Relaxed surfaces of InCS2Nb2 (R-3m)

Miller indices refer to the conventional cell with roughly a = 3.3 Å, c = 33.2 Å. A slab's termination, or an adsorbate's site, needn't be the most stable one. Unless it was free, the lattice is the bulk crystal's, which may come from another functional.

A (0001) slab (1 C, 1 In, 2 Nb and 2 S atoms), relaxed in r2SCAN with the first 3 atoms held:
6
Lattice="3.3048 0 0 -1.6524 2.862 0 0 0 23.2563" pbc="T T F"
S 0 0 10.284
Nb 0 1.908 11.912
C 1.652 0.954 13.075
In 0 0 7.576
Nb 0 0 14.257
S 0 1.908 15.864

A (10-14) slab (5 C, 5 In, 10 Nb and 10 S atoms), relaxed in r2SCAN:
30
Lattice="3.3048 0 0 0 11.9936 0 0 0 27.4747" pbc="T T F"
S 0 3.031 6.949
Nb 1.652 4.486 8.057
In 0 0.543 8.298
C 0 5.887 8.389
Nb 1.652 7.239 9.003
S 0 9.112 9.048
S 1.652 3.548 10.202
Nb 0 5.422 10.647
C 1.652 6.852 11.066
In 1.652 0.789 11.192
Nb 0 8.277 11.495
S 1.652 10.101 11.875
S 0 4.525 12.939
Nb 1.652 6.397 13.191
In 0 1.821 13.737
C 0 7.818 13.737
Nb 1.652 9.239 14.284
S 0 11.111 14.536
S 1.652 5.535 15.6
Nb 0 7.359 15.979
In 1.652 2.854 16.283
C 1.652 8.784 16.408
Nb 0 10.214 16.828
S 1.652 0.095 17.273
S 0 6.524 18.427
Nb 1.652 8.397 18.472
C 0 9.749 19.085
In 0 3.1 19.177
Nb 1.652 11.15 19.418
S 0 0.611 20.526

A (1 0 -1 10) slab (5 C, 5 In, 10 Nb and 10 S atoms), relaxed in r2SCAN:
30
Lattice="3.3048 0 0 0 14.8423 0 0 0 24.2147" pbc="T T F"
S 0 8.814 7.289
S 0 2.378 7.668
C 0 5.579 7.874
Nb 1.652 7.07 7.943
In 1.652 13.162 7.987
Nb 1.652 4.159 8.108
S 1.652 10.825 9.51
In 0 0.491 9.763
Nb 0 8.982 9.846
C 1.652 7.502 10
Nb 0 6.02 10.155
S 1.652 4.137 10.444
S 0 12.754 11.593
In 1.652 1.965 12.107
Nb 1.652 7.855 12.138
C 0 9.387 12.107
Nb 1.652 10.918 12.077
S 0 6.019 12.622
S 1.652 14.636 13.771
Nb 0 12.753 14.059
C 1.652 11.271 14.215
Nb 0 9.791 14.368
In 0 3.44 14.452
S 1.652 7.948 14.704
Nb 1.652 14.614 16.107
In 1.652 5.611 16.227
Nb 1.652 11.703 16.272
C 0 13.194 16.34
S 0 1.553 16.546
S 0 9.959 16.926

A (10-11) slab (5 C, 5 In, 10 Nb and 10 S atoms), relaxed in r2SCAN with the first 13 atoms held:
30
Lattice="3.3048 0 0 -1.6524 11.4102 0 0 0 29.5238" pbc="T T F"
C 1.652 6.064 11.91
Nb 0 7.302 12.763
S 0 3.362 13.094
In 0 0.479 13.336
S 1.652 9.005 13.578
Nb 1.652 5.065 13.908
C 0 6.303 14.762
Nb 1.652 7.542 15.615
S 1.652 3.602 15.946
In 1.652 0.718 16.188
S 0 9.244 16.43
Nb 0 5.304 16.76
C 1.652 6.543 17.614
S 0 3.534 6.88
In 0 0.99 7.782
Nb 1.652 4.621 8.38
C 0 5.861 9.064
Nb 1.652 6.971 10.023
S 1.652 3.11 10.186
In 1.652 0.125 10.623
S 0 8.763 10.561
Nb 0 4.796 11.109
Nb 0 7.794 18.42
In 0 0.967 18.893
S 0 3.797 18.912
Nb 1.652 5.574 19.479
S 1.652 9.445 19.458
C 0 6.677 20.416
Nb 1.652 7.892 21.242
S 0 8.685 22.812

A (10-17) slab (10 C, 10 In, 20 Nb and 20 S atoms), relaxed in r2SCAN with the first 22 atoms held:
60
Lattice="3.3048 0 0 0 26.3726 0 0 0 27.1192" pbc="T T F"
Nb 1.652 10.253 11.326
S 0 12.14 11.323
Nb 0 23.439 11.326
S 1.652 25.327 11.323
In 0 2.899 12.326
In 1.652 16.085 12.326
S 1.652 6.844 13.328
Nb 0 8.731 13.326
S 0 20.03 13.328
Nb 1.652 21.917 13.326
C 1.652 10.217 13.56
C 0 23.403 13.56
S 0 0.403 13.791
Nb 0 11.702 13.793
S 1.652 13.59 13.791
Nb 1.652 24.889 13.793
In 1.652 4.348 14.794
In 0 17.535 14.794
S 0 8.293 15.796
Nb 1.652 10.18 15.794
S 1.652 21.479 15.796
Nb 0 23.367 15.794
In 0 0.086 7.72
S 0 17.461 7.748
S 1.652 4.11 7.954
Nb 1.652 19.113 8.549
Nb 0 5.837 8.619
C 1.652 7.274 8.628
C 0 20.547 8.625
S 1.652 10.573 8.746
S 0 23.83 8.712
Nb 0 8.731 9.012
Nb 1.652 21.97 9.002
In 0 15.294 9.52
In 1.652 1.957 9.742
S 1.652 18.561 10.831
S 0 5.355 10.907
Nb 1.652 7.261 10.939
Nb 0 20.472 10.925
C 0 8.765 11.111
C 1.652 21.964 11.104
C 0 11.668 16.009
C 1.652 24.842 16.015
Nb 1.652 13.173 16.18
S 0 15.078 16.212
Nb 0 26.334 16.194
S 1.652 1.873 16.289
In 1.652 18.476 17.377
In 0 5.14 17.599
Nb 0 11.703 18.107
Nb 1.652 24.836 18.117
S 1.652 9.86 18.374
S 0 22.976 18.407
C 1.652 13.16 18.491
Nb 0 14.596 18.501
C 0 26.259 18.494
Nb 1.652 1.32 18.57
S 1.652 16.323 19.166
S 0 2.973 19.371
In 0 20.347 19.399

A (10-17) slab (5 C, 5 In, 10 Nb and 10 S atoms), relaxed in r2SCAN with the first 12 atoms held:
30
Lattice="3.3048 0 0 -1.6524 13.1863 0 0 0 26.1191" pbc="T T F"
In 1.652 7.389 11.326
Nb 0 0.034 12.326
S 0 11.334 12.328
C 1.652 1.52 12.559
Nb 0 3.006 12.793
S 1.652 4.893 12.791
In 0 8.838 13.793
Nb 1.652 1.484 14.794
S 1.652 12.783 14.796
C 0 2.97 15.027
Nb 1.652 4.455 15.261
S 0 6.343 15.259
S 0 8.782 6.753
Nb 1.652 10.432 7.558
C 0 11.864 7.623
S 1.652 1.959 7.746
Nb 0 0.119 8.015
In 0 6.601 8.522
S 1.652 9.88 9.838
Nb 0 11.794 9.932
C 0 0.11 10.111
Nb 1.652 1.609 10.312
S 0 3.476 10.311
In 1.652 9.741 16.4
Nb 0 2.991 17.149
S 1.652 1.119 17.415
C 1.652 4.423 17.542
Nb 0 5.865 17.555
S 1.652 7.608 18.186
In 0 11.675 18.365

A (01-12) slab (5 C, 5 In, 10 Nb and 10 S atoms), relaxed in r2SCAN with the first 17 atoms held:
30
Lattice="3.3048 0 0 0 11.5293 0 0 0 31.2363" pbc="T T F"
Nb 0 3.829 11.902
S 0 7.728 12.556
C 1.652 4.817 13.035
In 0 10.582 13.035
S 0 1.907 13.514
Nb 0 5.806 14.168
Nb 1.652 3.355 14.724
S 1.652 7.254 15.379
C 0 4.344 15.858
In 1.652 10.108 15.858
S 1.652 1.433 16.337
Nb 1.652 5.333 16.991
Nb 0 2.881 17.547
S 0 6.781 18.201
C 1.652 3.87 18.68
In 0 9.635 18.68
S 0 0.96 19.159
S 0 3.83 7.476
In 0 1.167 7.682
Nb 1.652 4.369 9.249
C 0 5.396 10.223
In 1.652 11.049 10.307
S 1.652 2.397 10.58
Nb 1.652 6.2 11.457
Nb 0 4.904 19.777
Nb 1.652 2.484 20.242
S 1.652 6.25 21.182
C 0 3.317 21.422
Nb 1.652 4.305 22.519
S 0 4.658 24.238
